Relaxed surfaces of CsZr10N8O4 (P21/m)

Miller indices refer to the conventional cell with roughly a = 5.6 Å, b = 6.5 Å, c = 18.0 Å, beta = 95.9°. A slab's termination, or an adsorbate's site, needn't be the most stable one. Unless it was free, the lattice is the bulk crystal's, which may come from another functional.

A (001) slab (2 Cs, 16 N, 8 O and 20 Zr atoms), relaxed in r2SCAN:
46
Lattice="5.5733 0 0 0 6.4358 0 0 0 34.2842" pbc="T T F"
Cs 0.156 1.609 8.337
O 4.798 0.024 10.67
O 1.979 1.609 10.676
O 4.798 3.194 10.67
O 1.993 4.827 10.705
Zr 3.859 4.827 11.71
Zr 3.845 1.609 11.786
Zr 1.075 3.224 11.788
Zr 1.075 6.43 11.788
N 0.136 1.609 13.007
N 2.937 3.232 12.997
N 0.127 4.827 12.998
N 2.937 6.422 12.997
Zr 2 1.609 14.436
Zr 4.784 3.219 14.431
Zr 2.001 4.827 14.43
Zr 4.784 6.435 14.431
N 2.928 0.002 15.853
N 0.139 1.609 15.855
N 2.928 3.216 15.853
N 0.144 4.827 15.854
Zr 1.07 0 17.142
Zr 3.858 1.609 17.145
Zr 1.07 3.218 17.142
Zr 3.856 4.827 17.14
N 1.997 1.609 18.43
N 4.786 3.22 18.431
N 2.001 4.827 18.429
N 4.786 6.434 18.431
Zr 0.141 4.827 19.849
Zr 2.93 0.001 19.853
Zr 0.139 1.609 19.854
Zr 2.93 3.217 19.853
N 4.777 0.014 21.287
N 2.014 1.609 21.286
N 4.777 3.204 21.287
N 2.004 4.827 21.277
Zr 1.065 0.006 22.497
Zr 1.065 3.212 22.497
Zr 3.869 4.827 22.498
Zr 3.855 1.609 22.574
O 0.148 1.609 23.579
O 2.916 3.241 23.614
O 0.161 4.827 23.608
O 2.916 6.412 23.614
Cs 1.985 4.827 25.947

A (12-2) slab (8 Cs, 64 N, 32 O and 80 Zr atoms), relaxed in r2SCAN:
184
Lattice="12.8711 0 0 4.7044 18.5855 0 0 0 29.4412" pbc="T T F"
Zr 4.022 3.91 8.432
Zr 7.24 3.912 8.432
Zr 10.458 3.918 8.434
Zr 13.674 3.912 8.434
N 2.413 5.48 8.711
N 5.631 5.475 8.706
N 8.852 5.479 8.707
N 12.061 5.484 8.71
Zr 4.025 6.817 9.387
Zr 7.241 6.801 9.39
Zr 10.455 6.824 9.392
Zr 13.672 6.82 9.387
N 2.413 2.745 9.501
N 5.631 2.745 9.506
N 8.849 2.749 9.509
N 12.067 2.748 9.505
O 2.413 8.175 9.886
O 5.646 8.213 9.875
O 8.828 8.232 9.874
O 12.062 8.21 9.89
Cs 6.944 10.944 10.104
Cs 11.758 11.306 10.731
Zr 0.805 1.844 10.762
Zr 4.021 1.842 10.76
Zr 7.241 1.844 10.763
Zr 10.458 1.846 10.763
Zr 2.413 4.625 10.957
Zr 5.631 4.624 10.958
Zr 8.85 4.628 10.96
Zr 12.066 4.628 10.958
N 4.02 6.246 11.438
N 13.679 6.244 11.438
N 7.248 6.257 11.446
N 10.449 6.257 11.442
O 10.352 13.994 11.391
O 13.548 13.993 11.426
O 3.887 14.057 11.376
O 7.114 13.925 11.481
N 2.414 0.773 11.901
N 5.63 0.776 11.903
N 8.849 0.783 11.902
N 12.067 0.781 11.903
Zr 2.412 7.739 11.968
Zr 5.625 7.732 11.991
Zr 12.072 7.722 11.994
Zr 8.854 7.773 11.982
Zr 5.503 15.05 12.109
Zr 8.735 15.017 12.137
Zr 11.947 15.053 12.132
Zr 15.153 15.1 12.106
N 4.022 3.471 12.163
N 7.239 3.477 12.161
N 10.46 3.478 12.164
N 13.675 3.472 12.165
O 4.022 9.026 12.61
O 10.471 9.041 12.592
O 13.679 9.044 12.595
O 7.228 9.066 12.579
N 7.128 16.52 12.619
N 10.329 16.534 12.627
N 13.546 16.554 12.623
N 16.773 16.557 12.64
Cs 15.421 11.573 12.69
Zr 5.509 18.182 13.084
Zr 8.725 18.178 13.076
Zr 11.944 18.189 13.084
Zr 15.164 18.199 13.087
Zr 2.416 2.454 13.422
Zr 5.632 2.457 13.422
Zr 8.848 2.46 13.423
Zr 12.065 2.455 13.421
Zr 4.023 5.354 13.617
Zr 7.243 5.357 13.617
Zr 10.456 5.365 13.619
Zr 13.676 5.356 13.618
Cs 6.956 11.95 14.032
N 2.408 6.972 14.099
N 5.625 6.958 14.103
N 8.859 6.968 14.093
N 12.073 6.969 14.113
O 5.499 14.513 14.066
O 8.736 14.485 14.095
O 11.949 14.532 14.086
O 15.16 14.51 14.064
N 0.806 1.408 14.592
N 4.022 1.398 14.588
N 7.238 1.406 14.592
N 10.459 1.406 14.596
Zr 4.023 8.343 14.697
Zr 7.245 8.318 14.691
Zr 10.459 8.354 14.689
Zr 13.674 8.363 14.696
Zr 13.554 15.898 14.745
Zr 16.773 15.879 14.745
N 12.066 4.248 14.849
N 2.413 4.251 14.845
N 5.634 4.251 14.849
Zr 7.117 15.888 14.752
Zr 10.332 15.923 14.751
N 8.85 4.258 14.853
O 8.841 9.757 15.346
N 5.504 17.273 15.328
N 8.717 17.274 15.348
N 11.952 17.284 15.338
N 15.169 17.27 15.342
O 5.627 9.709 15.355
O 12.078 9.729 15.375
O 15.287 9.732 15.377
Cs 10.621 12.291 15.41
Zr 2.416 0.291 15.822
Zr 5.629 0.299 15.824
Zr 8.849 0.302 15.824
Zr 12.067 0.3 15.823
Zr 4.024 3.196 16.018
Zr 7.24 3.199 16.019
Zr 10.457 3.202 16.019
Zr 13.678 3.201 16.02
Zr 2.413 6.043 16.354
Zr 5.633 6.053 16.357
Zr 8.851 6.064 16.365
Zr 12.068 6.06 16.358
N 4.031 7.687 16.818
N 7.247 7.708 16.814
N 10.449 7.722 16.822
N 13.675 7.685 16.801
Cs 15.027 12.668 16.752
O 3.897 15.197 16.847
O 7.105 15.201 16.849
O 13.554 15.215 16.831
O 10.348 15.176 16.862
N 2.412 2.178 17.277
N 5.633 2.179 17.28
N 8.851 2.185 17.278
N 12.068 2.184 17.276
Zr 2.423 9.142 17.335
Zr 5.63 9.188 17.31
Zr 8.841 9.225 17.304
Zr 12.074 9.192 17.332
Zr 5.504 16.52 17.447
N 4.023 4.874 17.539
N 7.242 4.88 17.538
N 10.458 4.883 17.54
N 13.676 4.875 17.538
Zr 8.723 16.468 17.459
Zr 11.952 16.51 17.45
Zr 15.165 16.503 17.473
O 4.028 10.249 18.016
O 10.462 10.316 17.96
N 7.127 17.984 18
N 10.329 17.985 17.995
N 13.557 17.996 18.003
N 16.768 17.997 18.004
O 7.225 10.247 18.05
O 13.689 10.184 18.066
Zr 0.806 1.029 18.483
Zr 4.022 1.028 18.481
Zr 7.241 1.032 18.483
Zr 10.459 1.031 18.484
Zr 2.414 3.811 18.678
Zr 5.632 3.812 18.678
Zr 8.851 3.814 18.681
Zr 12.067 3.813 18.679
Cs 5.818 12.935 18.71
Cs 10.632 13.297 19.337
O 5.514 16.032 19.551
O 8.748 16.01 19.567
O 11.93 16.028 19.566
O 15.163 16.067 19.555
N 0.806 2.908 19.936
N 4.023 2.907 19.932
N 7.241 2.911 19.935
N 10.46 2.911 19.94
Zr 7.122 17.418 20.049
Zr 10.335 17.441 20.051
Zr 13.552 17.424 20.054
Zr 16.776 17.422 20.054
N 0.811 0.172 20.731
N 4.02 0.177 20.734
N 7.241 0.181 20.735
N 10.459 0.176 20.73
Zr 2.414 1.738 21.008
Zr 5.632 1.744 21.01
Zr 8.851 1.746 21.009
Zr 12.069 1.744 21.007

A (201) slab (8 Cs, 64 N, 32 O and 80 Zr atoms), relaxed in r2SCAN:
184
Lattice="6.4358 0 0 0 37.0655 0 0 0 29.4135" pbc="T T F"
Zr 4.827 14.347 8.447
Zr 1.609 14.351 8.447
Zr 0 32.882 8.408
Zr 3.218 32.882 8.408
N 3.223 12.787 8.736
N 6.43 12.787 8.736
N 1.609 31.317 8.698
N 4.827 31.318 8.696
Zr 4.827 11.448 9.429
Zr 1.609 11.47 9.429
Zr 3.219 29.986 9.387
Zr 6.435 29.986 9.387
N 0 15.526 9.511
N 3.218 15.526 9.511
N 1.609 34.056 9.47
N 4.827 34.056 9.47
O 0.02 10.064 9.932
O 3.198 10.064 9.932
O 1.609 28.618 9.89
O 4.827 28.595 9.892
Cs 1.609 7.266 10.271
Cs 4.827 25.521 10.441
Zr 0.001 34.967 10.72
Zr 3.217 34.967 10.72
Zr 1.609 16.44 10.758
Zr 4.827 16.439 10.759
Zr 1.609 32.188 10.94
Zr 4.827 32.188 10.939
Zr 3.22 13.658 10.979
Zr 6.434 13.658 10.979
O 1.609 4.305 11.263
O 4.827 4.349 11.36
O 3.222 22.892 11.365
O 6.432 22.892 11.365
N 0.005 30.566 11.434
N 3.213 30.566 11.434
N 1.609 12.036 11.481
N 4.827 12.036 11.475
N 3.22 17.513 11.89
N 6.434 17.513 11.89
N 1.609 36.041 11.852
N 4.827 36.043 11.853
Zr 0.004 3.288 12.029
Zr 3.214 3.288 12.029
Zr 3.221 10.549 12.031
Zr 6.432 10.549 12.031
Zr 1.609 21.789 12.05
Zr 1.609 29.065 11.974
Zr 4.827 29.095 12.002
Zr 4.827 21.846 12.101
N 3.219 33.348 12.136
N 6.435 33.348 12.136
N 1.609 14.821 12.174
N 4.827 14.82 12.174
N 1.609 1.798 12.547
N 4.827 1.807 12.558
O 1.609 9.25 12.639
N 3.226 20.342 12.588
N 6.428 20.342 12.588
O 0 27.778 12.61
O 3.218 27.778 12.61
O 4.827 9.286 12.67
Zr 3.221 0.163 13.022
Zr 6.433 0.163 13.022
Zr 1.609 18.699 13.065
Zr 4.827 18.703 13.059
Cs 1.609 25.226 13.093
Zr 0 15.849 13.425
Zr 3.218 15.849 13.425
Zr 1.609 34.376 13.385
Zr 4.827 34.377 13.385
Cs 4.827 6.498 13.525
Zr 1.609 12.949 13.646
Zr 4.827 12.95 13.644
Zr 0.001 31.477 13.605
Zr 3.217 31.477 13.605
O 0.008 3.862 13.984
O 3.209 3.862 13.984
O 1.609 22.359 14.002
O 4.827 22.39 14.049
N 0.01 11.346 14.141
N 3.208 11.346 14.141
N 1.609 29.864 14.096
N 4.827 29.881 14.11
N 0 35.438 14.546
N 3.218 35.438 14.546
Zr 1.609 2.438 14.649
N 1.609 16.907 14.587
N 4.827 16.914 14.584
Zr 4.827 2.486 14.674
Zr 1.609 9.953 14.74
Zr 0.01 21.005 14.707
Zr 3.208 21.005 14.707
Zr 3.228 28.499 14.706
Zr 6.426 28.499 14.706
Zr 4.827 10.001 14.764
N 1.609 32.59 14.83
N 4.827 32.598 14.827
N 0 14.066 14.867
N 3.218 14.066 14.867
N 3.228 1.094 15.272
N 6.426 1.094 15.272
N 1.609 19.624 15.304
N 4.827 19.64 15.318
O 3.226 8.577 15.43
O 6.427 8.577 15.43
O 1.609 27.115 15.364
O 4.827 27.146 15.412
Zr 3.219 18.027 15.809
Zr 6.435 18.027 15.809
Zr 1.609 36.555 15.77
Zr 4.827 36.555 15.767
Cs 1.609 5.941 15.888
Zr 1.609 15.127 16.028
Zr 4.827 15.128 16.029
Zr 0 33.656 15.989
Zr 3.218 33.656 15.989
Cs 4.827 24.278 16.32
Zr 4.827 30.806 16.349
Zr 0.003 12.276 16.392
Zr 3.215 12.276 16.392
Zr 1.609 30.802 16.355
O 1.609 3.153 16.743
O 4.827 3.189 16.774
O 0 21.727 16.804
O 3.218 21.727 16.804
N 0.008 29.163 16.826
N 3.21 29.163 16.826
N 1.609 10.632 16.855
N 4.827 10.641 16.867
N 1.609 34.685 17.239
N 4.827 34.684 17.24
N 0.001 16.157 17.277
N 3.217 16.157 17.277
Zr 1.609 27.658 17.313
Zr 0.003 1.89 17.383
Zr 3.214 1.89 17.383
Zr 3.222 9.151 17.385
Zr 6.432 9.151 17.385
Zr 1.609 20.409 17.412
Zr 4.827 20.439 17.439
Zr 4.827 27.716 17.363
N 0.002 31.992 17.523
N 3.216 31.992 17.523
N 1.609 13.461 17.56
N 4.827 13.463 17.561
N 1.609 0.403 17.939
N 4.827 0.403 17.933
N 3.223 18.938 17.979
N 6.431 18.938 17.979
O 0.004 26.612 18.049
O 3.214 26.612 18.049
O 1.609 8.09 18.054
O 4.827 8.134 18.15
Zr 0.002 35.846 18.435
Zr 3.216 35.846 18.435
Zr 1.609 17.317 18.474
Zr 4.827 17.317 18.474
Zr 3.219 14.538 18.693
Zr 6.435 14.538 18.693
Zr 1.609 33.066 18.654
Zr 4.827 33.064 18.655
Cs 1.609 23.983 18.972
Cs 4.827 5.173 19.143
O 3.238 2.376 19.482
O 6.416 2.376 19.482
O 1.609 20.91 19.521
O 4.827 20.887 19.523
N 1.609 15.448 19.943
N 4.827 15.448 19.943
N 0 33.979 19.903
N 3.218 33.979 19.903
Zr 1.609 0.991 19.985
Zr 4.827 0.969 19.985
Zr 0.001 19.519 20.027
Zr 3.217 19.519 20.027
N 1.609 18.187 20.718
N 4.827 18.188 20.715
N 0.005 36.718 20.678
N 3.212 36.718 20.678
Zr 0 16.622 21.005
Zr 3.218 16.622 21.005
Zr 1.609 35.158 20.966
Zr 4.827 35.153 20.966

A (001) slab (2 Cs, 16 N, 8 O and 20 Zr atoms), relaxed in r2SCAN:
46
Lattice="5.5733 0 0 0 6.4358 0 0 0 34.4306" pbc="T T F"
Cs 3.845 4.827 8.37
O 2.019 4.827 10.746
O 2.002 1.609 10.76
O 4.769 3.244 10.755
O 4.769 6.41 10.755
Zr 3.855 1.609 11.807
Zr 1.066 3.219 11.805
Zr 1.066 6.435 11.805
Zr 3.853 4.827 11.94
N 2.911 0.023 13.077
N 0.14 1.609 13.055
N 2.911 3.195 13.077
N 0.165 4.827 13.078
Zr 4.787 0.004 14.507
Zr 1.995 1.609 14.5
Zr 4.787 3.214 14.507
Zr 1.994 4.827 14.509
N 0.144 1.609 15.923
N 2.928 3.221 15.929
N 0.135 4.827 15.928
N 2.928 6.433 15.929
Zr 1.07 0 17.215
Zr 3.856 1.609 17.211
Zr 1.07 3.218 17.215
Zr 3.858 4.827 17.22
N 4.786 0.003 18.502
N 2.005 1.609 18.502
N 4.786 3.215 18.502
N 1.997 4.827 18.507
Zr 0.147 1.609 19.922
Zr 2.927 3.221 19.924
Zr 0.146 4.827 19.93
Zr 2.927 6.432 19.924
N 1.976 1.609 21.353
N 4.803 3.241 21.354
N 2 4.827 21.376
N 4.803 6.413 21.354
Zr 3.861 1.609 22.491
Zr 1.074 0.001 22.626
Zr 1.074 3.217 22.626
Zr 3.859 4.827 22.623
O 2.945 0.026 23.675
O 0.122 1.609 23.685
O 2.945 3.192 23.675
O 0.139 4.827 23.671
Cs 3.869 1.609 26.061

A (120) slab (8 Cs, 64 N, 32 O and 80 Zr atoms), relaxed in r2SCAN with the first 76 atoms held:
184
Lattice="12.8711 0 0 1.4864 17.9979 0 0 0 28.1872" pbc="T T F"
N 2.414 1.004 11.836
N 5.629 1.003 11.837
N 8.849 1.005 11.835
N 12.068 1.008 11.835
N 2.407 3.848 11.966
N 5.638 3.843 11.967
N 8.851 3.848 11.98
N 12.064 3.857 11.974
Cs 12.224 8.658 12.11
Zr 2.288 12.299 12.44
Zr 5.513 12.284 12.442
Zr 11.94 12.334 12.45
Zr 8.73 12.298 12.451
Zr 2.291 17.666 12.702
Zr 5.508 17.664 12.702
Zr 8.727 17.666 12.702
Zr 11.945 17.668 12.701
Zr 0.808 5.035 12.963
Zr 4.027 4.999 12.954
Zr 7.237 5.035 12.953
Zr 10.454 5.049 12.961
Cs 3.743 8.675 13.293
N 3.903 13.477 13.43
N 7.116 13.486 13.424
N 10.329 13.49 13.436
N 13.56 13.485 13.438
N 3.899 16.326 13.568
N 7.118 16.329 13.569
N 10.338 16.33 13.567
N 13.553 16.329 13.567
Zr 2.413 2.334 13.759
Zr 5.633 2.334 13.761
Zr 8.849 2.335 13.759
Zr 12.066 2.334 13.757
O 2.417 6.085 13.936
O 5.631 6.112 13.939
O 8.845 6.101 13.941
O 12.068 6.112 13.94
O 2.295 11.099 14.246
O 5.509 11.088 14.249
O 11.944 11.088 14.247
O 8.723 11.115 14.251
Zr 2.292 14.866 14.428
Zr 5.508 14.867 14.426
Zr 8.727 14.867 14.428
Zr 11.946 14.867 14.43
N 0.803 0.87 14.62
N 4.022 0.872 14.619
N 7.241 0.875 14.619
N 10.459 0.872 14.62
N 10.452 3.715 14.749
N 0.811 3.71 14.751
N 4.024 3.715 14.763
N 7.237 3.724 14.757
Cs 7.397 8.525 14.894
Zr 3.903 12.165 15.234
Zr 7.114 12.202 15.233
Zr 10.333 12.166 15.224
Zr 13.558 12.151 15.226
Zr 3.9 17.533 15.485
Zr 7.119 17.535 15.485
Zr 10.336 17.533 15.485
Zr 13.553 17.531 15.486
Zr 2.411 4.902 15.736
Zr 5.627 4.916 15.745
Zr 8.853 4.902 15.747
Zr 12.071 4.866 15.737
Cs 11.788 8.542 16.077
N 11.948 13.344 16.214
N 2.289 13.353 16.208
N 5.502 13.357 16.22
N 8.733 13.352 16.221
N 2.292 16.196 16.352
N 5.511 16.197 16.35
N 8.727 16.196 16.351
N 11.944 16.193 16.352
Cs 3.864 10.634 6.481
Zr 2.414 2.53 8.394
Zr 5.63 2.526 8.391
Zr 8.848 2.517 8.387
Zr 12.068 2.524 8.39
O 2.333 11.832 8.55
O 5.469 11.841 8.545
O 11.949 11.716 8.646
O 8.705 11.536 8.77
N 0.805 1.091 9.066
N 4.022 1.093 9.062
N 7.239 1.087 9.063
N 10.458 1.086 9.067
N 0.805 3.938 9.136
N 4.021 3.942 9.139
N 7.236 3.929 9.133
N 10.461 3.926 9.124
Zr 10.337 12.339 9.677
Zr 3.899 12.45 9.729
Zr 7.113 12.4 9.667
Zr 13.549 12.371 9.655
Zr 10.334 17.85 9.993
Zr 3.9 17.852 9.994
Zr 7.116 17.851 9.994
Zr 13.555 17.85 9.996
Zr 2.414 5.019 10.193
Zr 5.629 5.015 10.185
Zr 8.853 4.973 10.175
Zr 12.063 4.997 10.18
Cs 8.502 8.826 10.27
N 8.724 13.606 10.641
N 2.287 13.623 10.689
N 5.505 13.626 10.695
N 11.956 13.608 10.663
N 2.292 16.507 10.783
N 5.509 16.508 10.785
N 8.728 16.503 10.786
N 11.943 16.502 10.786
Zr 0.804 2.444 11.016
Zr 4.022 2.443 11.017
Zr 7.239 2.44 11.019
Zr 10.459 2.44 11.018
O 4.019 6.146 11.108
O 0.792 6.166 11.094
O 7.251 6.16 11.078
O 10.458 6.194 11.071
O 3.897 11.25 11.382
O 7.109 11.237 11.356
O 10.339 11.199 11.38
O 13.559 11.251 11.362
Zr 3.9 15.047 11.609
Zr 7.117 15.032 11.593
Zr 10.335 15.028 11.582
Zr 13.555 15.033 11.594
Zr 0.806 2.173 16.606
Zr 4.024 2.169 16.595
Zr 7.241 2.153 16.578
Zr 10.456 2.167 16.594
O 10.453 5.95 16.825
O 0.801 6.002 16.807
O 4.032 5.964 16.831
O 7.243 5.951 16.805
O 3.89 11.041 17.109
O 10.349 11.035 17.093
O 13.553 11.007 17.116
O 7.121 11.055 17.079
Zr 3.902 14.76 17.168
Zr 7.118 14.757 17.171
Zr 10.336 14.757 17.171
Zr 13.553 14.76 17.169
N 2.413 0.698 17.401
N 5.632 0.693 17.403
N 8.848 0.694 17.404
N 12.069 0.699 17.401
N 2.417 3.594 17.547
N 5.635 3.575 17.492
N 8.854 3.578 17.499
N 12.056 3.593 17.524
Cs 2.639 8.375 17.917
Zr 2.288 12.227 18.012
Zr 5.511 12.186 18.003
Zr 8.727 12.181 17.995
Zr 11.948 12.203 18.007
Zr 2.293 17.349 18.194
Zr 5.511 17.347 18.193
Zr 8.727 17.347 18.193
Zr 11.943 17.348 18.191
Zr 4.028 4.801 18.52
Zr 7.242 4.751 18.458
Zr 10.462 4.829 18.532
Zr 0.804 4.861 18.51
N 7.12 13.259 19.048
N 3.905 13.272 19.054
N 10.335 13.263 19.051
N 13.55 13.275 19.063
N 3.901 16.114 19.124
N 7.118 16.108 19.125
N 10.336 16.11 19.121
N 13.554 16.115 19.12
O 2.435 5.664 19.417
O 12.062 5.484 19.542
O 5.671 5.36 19.642
O 8.808 5.368 19.637
Zr 2.293 14.684 19.801
Zr 5.511 14.674 19.796
Zr 8.727 14.67 19.793
Zr 11.943 14.677 19.797
Cs 7.276 6.566 21.706

A (12-1) slab (8 Cs, 64 N, 32 O and 80 Zr atoms), relaxed in r2SCAN with the first 76 atoms held:
184
Lattice="12.8711 0 0 -3.3402 18.0805 0 0 0 28.9696" pbc="T T F"
Cs 3.743 9.734 12.297
Zr 4.027 6.05 12.528
Zr 0.808 6.086 12.531
Zr 7.237 6.085 12.521
Zr 10.454 6.1 12.527
Zr -0.926 16.027 12.467
Zr 2.292 16.026 12.465
Zr 5.508 16.027 12.463
Zr 8.727 16.027 12.465
O -0.927 12.265 12.868
O 2.295 12.276 12.865
O 5.509 12.265 12.87
O 8.723 12.293 12.868
Zr 0.805 0.743 13.099
Zr 4.022 0.741 13.1
Zr 7.24 0.743 13.099
Zr 10.459 0.745 13.099
O -0.804 7.302 13.331
O 2.417 7.274 13.331
O 5.631 7.301 13.329
O 8.845 7.291 13.334
Zr 2.413 3.54 13.734
Zr 5.633 3.54 13.735
Zr 8.849 3.541 13.734
Zr 12.066 3.54 13.732
Zr 0.687 13.466 13.672
Zr 3.903 13.482 13.678
Zr 7.114 13.517 13.671
Zr 10.333 13.481 13.667
Cs 7.397 9.833 13.902
N -0.927 17.633 14.162
N 2.292 17.636 14.162
N 5.511 17.637 14.16
N 8.727 17.636 14.16
N 0.811 5.053 14.502
N 4.024 5.059 14.513
N 7.237 5.067 14.506
N 10.452 5.058 14.499
N -0.923 14.797 14.464
N 2.289 14.805 14.456
N 5.502 14.811 14.468
N 8.733 14.806 14.47
N 0.803 2.227 14.81
N 4.022 2.228 14.808
N 7.241 2.231 14.808
N 10.459 2.228 14.809
Cs -1.084 10.031 15.068
Zr -2.535 16.323 15.236
Zr 0.681 16.324 15.234
Zr 3.901 16.324 15.236
Zr 7.119 16.324 15.238
Zr -0.8 6.347 15.298
Zr 2.411 6.382 15.292
Zr 5.627 6.398 15.298
Zr 8.853 6.384 15.302
O 0.683 12.563 15.64
O 3.897 12.59 15.639
O 7.117 12.563 15.639
O 10.34 12.573 15.636
Zr 2.414 1.04 15.87
Zr 5.632 1.042 15.87
Zr 8.849 1.04 15.87
Zr 12.066 1.038 15.871
O 0.804 7.599 16.1
O 4.018 7.588 16.105
O 7.241 7.599 16.102
O 10.462 7.571 16.102
Zr -0.923 13.779 16.449
Zr 2.287 13.814 16.442
Zr 5.506 13.778 16.438
Zr 8.731 13.764 16.443
Zr 0.806 3.837 16.506
Zr 4.022 3.838 16.504
Zr 7.24 3.837 16.503
Zr 10.458 3.837 16.505
Cs 2.571 10.13 16.672
Zr 2.415 2.868 8.406
Zr 5.632 2.868 8.405
Zr 8.848 2.863 8.401
Zr 12.068 2.863 8.401
N 0.809 4.375 8.917
N 4.024 4.384 8.921
N 7.239 4.377 8.916
N 10.458 4.368 8.906
N 0.806 1.547 9.289
N 7.24 1.548 9.288
N 10.459 1.545 9.291
N 4.023 1.55 9.286
Cs 8.26 9.64 9.382
Zr -0.808 5.575 9.786
Zr 2.416 5.606 9.798
Zr 5.631 5.607 9.795
Zr 8.856 5.579 9.788
O 0.663 12.204 10.127
O 7.135 12.185 10.109
O 3.898 12.13 10.212
O 10.321 12.117 10.171
Zr 2.416 0.468 10.397
Zr 5.631 0.47 10.397
Zr 8.847 0.468 10.398
Zr 12.069 0.467 10.396
O 0.797 6.884 10.496
O 4.02 6.875 10.519
O 7.251 6.901 10.476
O 10.464 6.913 10.472
Cs -0.577 9.477 10.82
Zr 0.806 3.193 11.004
Zr 4.024 3.197 11.003
Zr 7.24 3.197 11.005
Zr 10.458 3.193 11.006
Zr -0.939 13.129 10.977
Zr 2.284 13.097 10.961
Zr 5.509 13.09 10.975
Zr 8.733 13.127 10.987
N -2.534 17.362 11.411
N 0.682 17.36 11.411
N 3.901 17.359 11.411
N 7.118 17.362 11.413
N -0.806 4.736 11.735
N 2.406 4.725 11.728
N 5.64 4.724 11.726
N 8.852 4.734 11.736
N -2.538 14.489 11.704
N 0.68 14.483 11.732
N 3.904 14.476 11.717
N 7.113 14.488 11.713
N 2.416 1.893 12.021
N 5.63 1.893 12.023
N 8.848 1.895 12.021
N 12.069 1.895 12.018
N -2.534 17.969 16.949
N 0.684 17.971 16.947
N 3.898 17.971 16.948
N 7.116 17.969 16.951
N 5.634 5.381 17.237
N -2.538 15.13 17.233
N 0.674 15.14 17.244
N 3.908 15.139 17.242
N 7.12 15.129 17.234
N -0.799 5.376 17.257
N 2.41 5.388 17.253
N 8.852 5.375 17.265
N 2.413 2.505 17.559
N 5.632 2.504 17.558
N 8.848 2.502 17.558
N 12.068 2.502 17.557
Zr 7.253 6.735 17.992
Zr 10.452 6.737 17.982
Zr 0.805 6.774 17.995
Zr 4.03 6.767 18.009
Zr -0.926 16.667 17.964
Zr 2.29 16.667 17.966
Zr 5.508 16.671 17.965
Zr 8.727 16.671 17.964
Cs 6.891 10.387 18.15
O -0.937 12.963 18.493
O 2.294 12.99 18.45
O 5.517 12.98 18.474
O 8.721 12.951 18.498
Zr 0.807 1.315 18.572
Zr 4.023 1.314 18.572
Zr 7.238 1.316 18.573
Zr 10.457 1.317 18.573
O 2.416 7.734 18.757
O 5.651 7.66 18.843
O 8.864 7.747 18.799
O -0.821 7.679 18.861
Zr -2.542 14.285 19.182
Zr 0.683 14.257 19.175
Zr 3.898 14.258 19.172
Zr 7.122 14.289 19.184
Cs 10.925 10.224 19.588
N 2.414 0.235 19.682
N 5.631 0.233 19.683
N 8.848 0.236 19.681
N 12.067 0.238 19.678
N 2.29 15.48 20.049
N -0.925 15.487 20.053
N 5.505 15.489 20.053
N 8.728 15.496 20.063
Zr -2.534 17.001 20.569
Zr 0.681 16.996 20.565
Zr 3.899 16.996 20.564
Zr 7.117 17.001 20.569

A (100) slab (4 Cs, 32 N, 16 O and 40 Zr atoms), relaxed in r2SCAN with the first 37 atoms held:
92
Lattice="6.4358 0 0 0 18.0591 0 0 0 28.917" pbc="T T F"
Zr 3.22 2.26 12.404
Zr 6.434 2.26 12.404
Zr 1.609 12.167 12.554
Zr 4.827 12.216 12.569
O 0.001 6.025 12.764
O 3.217 6.025 12.764
Zr 1.609 17.527 13.072
Zr 4.827 17.531 13.071
O 3.219 10.974 13.378
O 6.435 10.974 13.378
Zr 1.609 4.784 13.574
Zr 4.827 4.833 13.588
Zr 0.002 14.74 13.738
Zr 3.216 14.74 13.738
N 0.001 0.67 14.119
N 3.217 0.67 14.119
Cs 1.609 8.424 14.25
N 3.226 3.504 14.392
N 6.428 3.504 14.392
N 1.609 13.223 14.523
N 4.827 13.235 14.535
N 1.609 16.061 14.798
N 4.827 16.066 14.795
Zr 1.609 1.995 15.179
Zr 4.827 1.996 15.179
Zr 3.224 11.916 15.335
Zr 6.43 11.916 15.335
O 1.609 5.734 15.531
O 4.827 5.749 15.542
Zr 0 17.265 15.845
Zr 3.218 17.265 15.845
O 1.609 10.721 16.149
O 4.827 10.736 16.159
Zr 0.006 4.554 16.356
Zr 3.212 4.554 16.356
Zr 1.609 14.474 16.511
Zr 4.827 14.475 16.512
Zr 0 15.341 8.404
Zr 3.218 15.341 8.404
Cs 1.609 8.637 8.758
N 1.609 13.839 8.949
N 4.827 13.838 8.945
N 1.609 16.672 9.269
N 4.827 16.673 9.268
Zr 3.222 12.605 9.791
Zr 6.432 12.605 9.791
O 1.609 6.051 9.971
O 4.827 6.137 10.076
Zr 0.001 17.759 10.364
Zr 3.217 17.759 10.364
O 1.609 11.312 10.542
O 4.827 11.349 10.582
Zr 3.22 5.151 10.885
Zr 6.433 5.151 10.885
Zr 1.609 15.039 11.006
Zr 4.827 15.041 11.005
N 1.609 0.905 11.368
N 4.827 0.907 11.368
N 1.609 3.789 11.627
N 4.827 3.799 11.629
N 0.009 13.513 11.738
N 3.209 13.513 11.738
Cs 4.827 8.643 11.841
N 0 16.363 12.011
N 3.218 16.363 12.011
N 1.609 0.366 16.909
N 4.827 0.365 16.911
N 1.609 3.207 17.172
N 4.827 3.204 17.162
N 0.014 12.941 17.259
N 3.204 12.941 17.259
N 0.002 15.818 17.547
N 3.216 15.818 17.547
Zr 0.002 1.672 17.913
Zr 3.216 1.672 17.913
Zr 1.609 11.508 18.048
Zr 4.827 11.61 18.041
Cs 4.827 7.972 18.094
O 3.235 5.353 18.382
O 6.419 5.353 18.382
Zr 1.609 17.015 18.547
Zr 4.827 17.013 18.551
O 3.237 10.673 18.879
O 6.417 10.673 18.879
Zr 1.609 4.097 19.099
Zr 4.827 4.061 19.102
N 0 0.044 19.646
N 3.217 0.044 19.646
N 0.007 2.873 19.991
N 3.211 2.873 19.991
Zr 1.609 1.372 20.517
Zr 4.827 1.365 20.518
